Relaxed structures from a DFT study of the etch step (*Si)2SiBr2 + Br(g) → (*Si)SiBr3 + *Si• (Br• breaking the Si-Si back bond; once the site has reacted with 1 Br2) on Si(100)-(2×1), with one Br on each dimer atom

They can include metastable forms and reference structures, such as a clean host or a free molecule. Learned potentials proposed many of the starting structures, and made any amorphous part.

A slab (Br11H16Si56, net moment 1 μB), relaxed in r2SCAN+rVV10 with the first 32 atoms held:
83
Lattice="10.8715 0 0 0 10.8715 0 0 0 27.5" pbc="T T F"
H 0.806 0.806 6.004
H 6.24 0.804 6
H 1.912 1.912 6.004
H 7.349 1.914 6
H 3.524 3.524 6.004
H 8.958 3.522 6
H 4.63 4.63 6.004
H 10.067 4.632 6
H 0.804 6.24 6
H 6.242 6.242 6.004
H 1.914 7.349 6
H 7.348 7.348 6.004
H 3.522 8.958 6
H 8.959 8.959 6.004
H 4.632 10.067 6
H 10.066 10.066 6.004
Si 0 0 6.927
Si 5.436 0 6.927
Si 2.718 2.718 6.927
Si 8.154 2.718 6.927
Si 0 5.436 6.927
Si 5.436 5.436 6.927
Si 2.718 8.154 6.927
Si 8.154 8.154 6.927
Si 4.077 1.359 8.286
Si 9.513 1.359 8.286
Si 1.359 4.077 8.286
Si 6.795 4.077 8.286
Si 4.077 6.795 8.286
Si 9.513 6.795 8.286
Si 1.359 9.513 8.286
Si 6.795 9.513 8.286
Si 8.126 0.027 9.648
Si 5.466 2.692 9.63
Si 8.181 5.407 9.635
Si 2.688 5.453 9.646
Si 0.008 8.143 9.639
Si 5.419 8.168 9.644
Si 2.724 10.868 9.631
Si 0.003 2.728 9.669
Si 4.077 4.053 10.904
Si 6.805 6.775 10.921
Si 9.508 9.524 10.932
Si 1.385 1.348 10.988
Si 4.062 9.538 11.031
Si 6.801 1.385 11.082
Si 9.512 4.076 11.075
Si 1.332 6.797 11.063
Si 5.425 5.4 12.219
Si 8.171 8.126 12.24
Si 10.833 0.017 12.293
Si 2.834 2.67 12.308
Si 5.421 0.004 12.435
Si 2.659 8.222 12.403
Si 8.145 2.755 12.5
Si 10.858 5.439 12.485
Si 4.159 6.838 13.54
Si 6.853 9.464 13.639
Si 1.441 3.956 13.662
Si 9.547 1.331 13.802
Si 6.704 4.183 13.772
Si 9.444 6.869 13.785
Si 1.253 9.578 13.755
Si 4.119 1.374 13.865
Si 2.865 5.404 14.807
Si 5.868 7.734 14.86
Si 8.592 10.349 14.922
Si 2.201 0.467 14.982
Si 0.544 2.222 14.966
Si 7.574 6.045 14.965
Si 10.306 8.695 15.008
Si 5.62 2.639 15.315
Br 7.832 2.679 16.082
Br 1.614 6.486 16.229
Br 4.376 4.567 16.379
Br 5.021 8.213 16.853
Br 7.844 10.442 17.011
Br 0.263 2.91 17.063
Br 2.227 10.605 17.075
Br 4.987 1.538 17.217
Br 7.946 5.85 17.151
Br 10.42 8.441 17.235
Br 3.307 4.954 19.189

A slab (Br11H16Si56), relaxed in r2SCAN+rVV10 with the first 32 atoms held:
83
Lattice="10.8715 0 0 0 10.8715 0 0 0 27.5" pbc="T T F"
H 0.806 0.806 6.004
H 6.24 0.804 6
H 1.912 1.912 6.004
H 7.349 1.914 6
H 3.524 3.524 6.004
H 8.958 3.522 6
H 4.63 4.63 6.004
H 10.067 4.632 6
H 0.804 6.24 6
H 6.242 6.242 6.004
H 1.914 7.349 6
H 7.348 7.348 6.004
H 3.522 8.958 6
H 8.959 8.959 6.004
H 4.632 10.067 6
H 10.066 10.066 6.004
Si 0 0 6.927
Si 5.436 0 6.927
Si 2.718 2.718 6.927
Si 8.154 2.718 6.927
Si 0 5.436 6.927
Si 5.436 5.436 6.927
Si 2.718 8.154 6.927
Si 8.154 8.154 6.927
Si 4.077 1.359 8.286
Si 9.513 1.359 8.286
Si 1.359 4.077 8.286
Si 6.795 4.077 8.286
Si 4.077 6.795 8.286
Si 9.513 6.795 8.286
Si 1.359 9.513 8.286
Si 6.795 9.513 8.286
Si 8.13 0.017 9.635
Si 0.002 2.725 9.642
Si 5.451 2.689 9.645
Si 2.694 5.461 9.636
Si 0.019 8.136 9.647
Si 5.42 8.158 9.634
Si 2.733 0.007 9.677
Si 8.168 5.418 9.65
Si 4.072 4.083 10.913
Si 6.784 6.79 10.946
Si 9.512 9.523 10.921
Si 1.385 1.418 11.009
Si 9.52 4.056 11.037
Si 4.074 9.477 11.049
Si 6.779 1.334 11.065
Si 1.372 6.803 11.068
Si 0.01 0 12.255
Si 5.442 5.368 12.269
Si 8.122 8.189 12.251
Si 8.177 2.679 12.431
Si 2.739 2.859 12.379
Si 10.856 5.435 12.428
Si 2.754 8.124 12.492
Si 5.415 10.825 12.463
Si 9.427 6.838 13.639
Si 9.574 1.281 13.732
Si 3.99 1.38 13.706
Si 6.766 4.062 13.687
Si 1.298 9.555 13.726
Si 4.232 6.688 13.779
Si 6.865 9.473 13.797
Si 1.388 4.197 13.866
Si 0.448 2.304 14.933
Si 7.681 5.89 14.911
Si 10.337 8.599 14.898
Si 2.107 0.567 14.958
Si 6.037 7.613 14.977
Si 8.722 10.328 14.987
Si 5.652 2.341 15.173
Si 2.664 5.744 15.299
Br 2.645 8.02 15.867
Br 7.725 2.53 16.081
Br 5.38 0.266 16.236
Br 4.481 3.683 16.516
Br 8.247 5.543 17.029
Br 10.571 7.944 17.008
Br 2.184 0.129 17.146
Br 10.767 2.705 17.052
Br 5.715 7.911 17.168
Br 8.552 10.521 17.208
Br 2.062 5.312 17.447

A slab (Br11H16Si56, net moment 1 μB), relaxed in r2SCAN+rVV10 with the first 32 atoms held:
83
Lattice="10.8715 0 0 0 10.8715 0 0 0 27.5" pbc="T T F"
H 0.806 0.806 6.004
H 6.24 0.804 6
H 1.912 1.912 6.004
H 7.349 1.914 6
H 3.524 3.524 6.004
H 8.958 3.522 6
H 4.63 4.63 6.004
H 10.067 4.632 6
H 0.804 6.24 6
H 6.242 6.242 6.004
H 1.914 7.349 6
H 7.348 7.348 6.004
H 3.522 8.958 6
H 8.959 8.959 6.004
H 4.632 10.067 6
H 10.066 10.066 6.004
Si 0 0 6.927
Si 5.436 0 6.927
Si 2.718 2.718 6.927
Si 8.154 2.718 6.927
Si 0 5.436 6.927
Si 5.436 5.436 6.927
Si 2.718 8.154 6.927
Si 8.154 8.154 6.927
Si 4.077 1.359 8.286
Si 9.513 1.359 8.286
Si 1.359 4.077 8.286
Si 6.795 4.077 8.286
Si 4.077 6.795 8.286
Si 9.513 6.795 8.286
Si 1.359 9.513 8.286
Si 6.795 9.513 8.286
Si 8.126 0.028 9.648
Si 5.463 2.687 9.631
Si 10.857 2.735 9.644
Si 8.156 5.43 9.631
Si 2.702 5.465 9.646
Si 0.009 8.147 9.638
Si 2.747 10.846 9.632
Si 5.425 8.149 9.668
Si 1.382 1.352 10.92
Si 4.101 4.075 10.905
Si 9.499 9.517 10.934
Si 9.487 4.093 11.03
Si 6.803 6.766 10.991
Si 6.77 1.352 11.085
Si 1.356 6.823 11.061
Si 4.082 9.518 11.069
Si 2.76 2.723 12.222
Si 0.029 10.856 12.236
Si 5.484 5.313 12.314
Si 8.132 8.192 12.295
Si 8.148 2.737 12.435
Si 10.804 5.495 12.402
Si 5.395 0.006 12.5
Si 2.713 8.178 12.472
Si 1.317 3.995 13.538
Si 9.569 1.309 13.633
Si 4.197 6.731 13.647
Si 3.985 1.452 13.782
Si 9.442 6.898 13.754
Si 6.82 9.48 13.807
Si 1.286 9.587 13.784
Si 6.777 4.025 13.88
Si 2.767 5.289 14.783
Si 0.432 2.285 14.862
Si 8.678 10.444 14.909
Si 2.12 0.579 14.964
Si 7.688 5.942 14.983
Si 5.935 7.603 14.966
Si 10.322 8.722 14.999
Si 5.507 2.504 15.303
Br 5.496 0.275 16.081
Br 1.668 6.586 16.207
Br 3.683 3.926 16.378
Br 10.857 3.157 16.854
Br 8.627 0.345 16.99
Br 8.414 5.886 17.078
Br 5.232 7.862 17.064
Br 2.309 0.195 17.151
Br 10.55 8.595 17.231
Br 6.589 3.107 17.255
Br 1.924 5.823 19.037

A slab (Br11H16Si56, net moment 1 μB), relaxed in r2SCAN+rVV10 with the first 32 atoms held:
83
Lattice="10.8715 0 0 0 10.8715 0 0 0 27.5" pbc="T T F"
H 0.806 0.806 6.004
H 6.24 0.804 6
H 1.912 1.912 6.004
H 7.349 1.914 6
H 3.524 3.524 6.004
H 8.958 3.522 6
H 4.63 4.63 6.004
H 10.067 4.632 6
H 0.804 6.24 6
H 6.242 6.242 6.004
H 1.914 7.349 6
H 7.348 7.348 6.004
H 3.522 8.958 6
H 8.959 8.959 6.004
H 4.632 10.067 6
H 10.066 10.066 6.004
Si 0 0 6.927
Si 5.436 0 6.927
Si 2.718 2.718 6.927
Si 8.154 2.718 6.927
Si 0 5.436 6.927
Si 5.436 5.436 6.927
Si 2.718 8.154 6.927
Si 8.154 8.154 6.927
Si 4.077 1.359 8.286
Si 9.513 1.359 8.286
Si 1.359 4.077 8.286
Si 6.795 4.077 8.286
Si 4.077 6.795 8.286
Si 9.513 6.795 8.286
Si 1.359 9.513 8.286
Si 6.795 9.513 8.286
Si 8.133 0.024 9.647
Si 10.852 2.73 9.642
Si 8.151 5.42 9.627
Si 2.698 5.453 9.642
Si 0.027 8.13 9.643
Si 5.423 8.162 9.632
Si 2.735 0.004 9.654
Si 5.462 2.695 9.652
Si 4.096 4.095 10.931
Si 6.794 6.796 10.939
Si 9.526 9.522 10.919
Si 1.376 1.403 10.975
Si 9.437 4.026 11.024
Si 4.091 9.505 11.036
Si 6.789 1.35 11.095
Si 1.355 6.775 11.075
Si 8.171 8.163 12.243
Si 0 0.015 12.255
Si 2.776 2.772 12.315
Si 5.423 5.455 12.281
Si 10.777 5.382 12.359
Si 2.748 8.166 12.428
Si 8.125 2.698 12.53
Si 5.464 10.809 12.464
Si 4.012 1.323 13.706
Si 1.253 3.978 13.655
Si 9.433 6.801 13.676
Si 4.24 6.869 13.679
Si 1.315 9.554 13.671
Si 9.563 1.243 13.788
Si 6.691 4.176 13.773
Si 6.933 9.449 13.773
Si 2.193 0.452 14.944
Si 10.473 8.523 14.871
Si 0.493 2.17 14.957
Si 5.295 2.745 15.024
Si 7.654 5.956 14.979
Si 5.98 7.693 14.976
Si 8.805 10.235 15.012
Br 1.909 5.625 15.07
Br 6.774 1.72 16.299
Br 3.753 3.319 16.582
Br 0.306 7.941 16.9
Br 0.051 2.785 17.041
Br 8.371 5.463 17.018
Br 5.513 8.583 16.974
Br 2.651 10.781 17.046
Br 8.778 10.403 17.251
Si 4.985 5.476 17.871
Br 2.99 6.151 18.763
Br 5.846 4.301 19.617

A slab (Br11H16Si56, net moment 1 μB), relaxed in r2SCAN+rVV10 with the first 32 atoms held:
83
Lattice="10.8715 0 0 0 10.8715 0 0 0 27.5" pbc="T T F"
H 0.806 0.806 6.004
H 6.24 0.804 6
H 1.912 1.912 6.004
H 7.349 1.914 6
H 3.524 3.524 6.004
H 8.958 3.522 6
H 4.63 4.63 6.004
H 10.067 4.632 6
H 0.804 6.24 6
H 6.242 6.242 6.004
H 1.914 7.349 6
H 7.348 7.348 6.004
H 3.522 8.958 6
H 8.959 8.959 6.004
H 4.632 10.067 6
H 10.066 10.066 6.004
Si 0 0 6.927
Si 5.436 0 6.927
Si 2.718 2.718 6.927
Si 8.154 2.718 6.927
Si 0 5.436 6.927
Si 5.436 5.436 6.927
Si 2.718 8.154 6.927
Si 8.154 8.154 6.927
Si 4.077 1.359 8.286
Si 9.513 1.359 8.286
Si 1.359 4.077 8.286
Si 6.795 4.077 8.286
Si 4.077 6.795 8.286
Si 9.513 6.795 8.286
Si 1.359 9.513 8.286
Si 6.795 9.513 8.286
Si 2.733 0.003 9.624
Si 5.466 2.69 9.646
Si 10.854 2.733 9.642
Si 2.694 5.459 9.637
Si 0.02 8.134 9.646
Si 5.427 8.165 9.633
Si 8.138 0.018 9.651
Si 8.15 5.419 9.659
Si 1.357 1.358 10.942
Si 4.063 4.062 10.907
Si 9.513 9.506 10.941
Si 6.754 6.785 10.976
Si 4.127 9.571 11.002
Si 6.813 1.363 11.093
Si 9.501 4.056 11.06
Si 1.37 6.801 11.071
Si 10.868 0 12.277
Si 2.735 2.718 12.257
Si 5.358 5.396 12.296
Si 8.153 8.142 12.271
Si 10.861 5.406 12.429
Si 2.76 8.255 12.35
Si 8.173 2.703 12.51
Si 5.479 10.856 12.486
Si 1.344 3.94 13.644
Si 4.176 6.928 13.643
Si 4.012 1.388 13.707
Si 6.725 4.149 13.731
Si 9.456 6.805 13.701
Si 1.345 9.572 13.703
Si 9.579 1.253 13.811
Si 6.938 9.471 13.794
Si 0.53 2.203 14.933
Si 5.985 7.681 14.949
Si 10.49 8.524 14.892
Si 2.228 0.494 14.956
Si 5.307 2.809 15.032
Si 7.649 5.935 14.952
Si 8.817 10.236 15.033
Br 2.571 6.323 15.116
Br 6.644 1.514 16.226
Br 4.123 3.807 16.614
Br 0.162 7.797 16.935
Br 10.828 2.779 17.04
Br 5.354 8.127 17.027
Br 2.738 0.024 17.063
Br 8.07 5.359 17.051
Br 8.721 10.339 17.276
Si 1.534 4.711 18.792
Br 10.494 5.12 19.943
Br 2.443 3.029 20
